Relaxed structures: Ta2Ni3

Superlattices of Ta2Ni3 and Nb2Ni3 were built with (100) interfaces. Each has n planes of Ta and then n of Nb, and n was varied. Each stands free: its atoms and lattice relaxed, so the two kinds of layer share one in-plane lattice. The two pure crystals are given unstrained, in the same structure.

TaNbNi3 (P4mm), 1 + 1 superlattice, relaxed in PBEsol (VASP):
{"group": "P4mm", "cell": {"a": 3.136, "c": 13.523}, "sites": [["Nb", "1a", 0, 0, 0.3561], ["Nb", "1a", 0, 0, 0.9326], ["Ni", "1a", 0, 0, 0.1629], ["Ni", "1a", 0, 0, 0.5478], ["Ni", "1a", 0, 0, 0.7398], ["Ni", "1b", 0.5, 0.5, 0.2597], ["Ni", "1b", 0.5, 0.5, 0.4523], ["Ni", "1b", 0.5, 0.5, 0.8369], ["Ta", "1b", 0.5, 0.5, 0.0678], ["Ta", "1b", 0.5, 0.5, 0.6439]]}

TaNbNi3 (P21/m), 2 + 2 superlattice, relaxed in PBEsol (VASP):
{"group": "P2_1/m", "cell": {"a": 6.276, "b": 3.134, "c": 13.521, "beta": 90.01}, "sites": [["Nb", "2e", 0.1249, 0.25, 0.6439], ["Nb", "2e", 0.1251, 0.25, 0.0673], ["Ni", "2e", 0.125, 0.25, 0.2599], ["Ni", "2e", 0.1252, 0.25, 0.8369], ["Ni", "2e", 0.1256, 0.25, 0.4524], ["Ni", "2e", 0.375, 0.75, 0.1629], ["Ni", "2e", 0.3752, 0.75, 0.74], ["Ni", "2e", 0.3756, 0.75, 0.5478], ["Ta", "2e", 0.3749, 0.75, 0.3561], ["Ta", "2e", 0.3752, 0.75, 0.9321]]}

Nb2Ni3 (P4/nmm), relaxed in PBEsol (VASP):
{"group": "P4/nmm", "origin": 2, "cell": {"a": 3.138, "c": 13.507}, "sites": [["Nb", "2c", 0.25, 0.25, 0.3562], ["Nb", "2c", 0.25, 0.25, 0.9322], ["Ni", "2c", 0.25, 0.25, 0.1628], ["Ni", "2c", 0.25, 0.25, 0.5475], ["Ni", "2c", 0.25, 0.25, 0.7404]]}
